Relaxed structures from a DFT study of gaseous SiCl2(NH2); name: amidodichlorosilicon

They can include metastable forms and fragments. An ion may have rearranged or come apart. Learned potentials proposed many of the starting structures.

The neutral form of SiCl2(NH2) (2 Cl, 2 H, 1 N and 1 Si atoms, doublet), relaxed in ωB97X-D3(BJ):
6
pbc="F F F"
Si -0.794 -0.247 0.222
Cl -1.781 1.485 -0.283
Cl -0.494 -0.368 2.253
N 0.746 -0.178 -0.508
H 0.843 0.112 -1.469
H 1.479 -0.805 -0.214

The cation of SiCl2(NH2) (2 Cl, 2 H, 1 N and 1 Si atoms, charge +1, singlet), relaxed in ωB97X-D3(BJ):
6
pbc="F F F"
Si -0.465 0.182 0.46
Cl -1.87 1.442 -0.032
Cl -0.381 -0.553 2.264
N 0.653 -0.258 -0.647
H 0.658 0.094 -1.597
H 1.405 -0.906 -0.447

The anion of SiCl2(NH2) (2 Cl, 2 H, 1 N and 1 Si atoms, charge -1, singlet), relaxed in ωB97X-D3(BJ):
6
pbc="F F F"
Si -0.777 -0.693 0.327
Cl -1.869 1.046 -0.623
Cl -0.344 0.34 2.227
N 0.846 -0.44 -0.349
H 1.221 0.498 -0.273
H 0.923 -0.751 -1.31
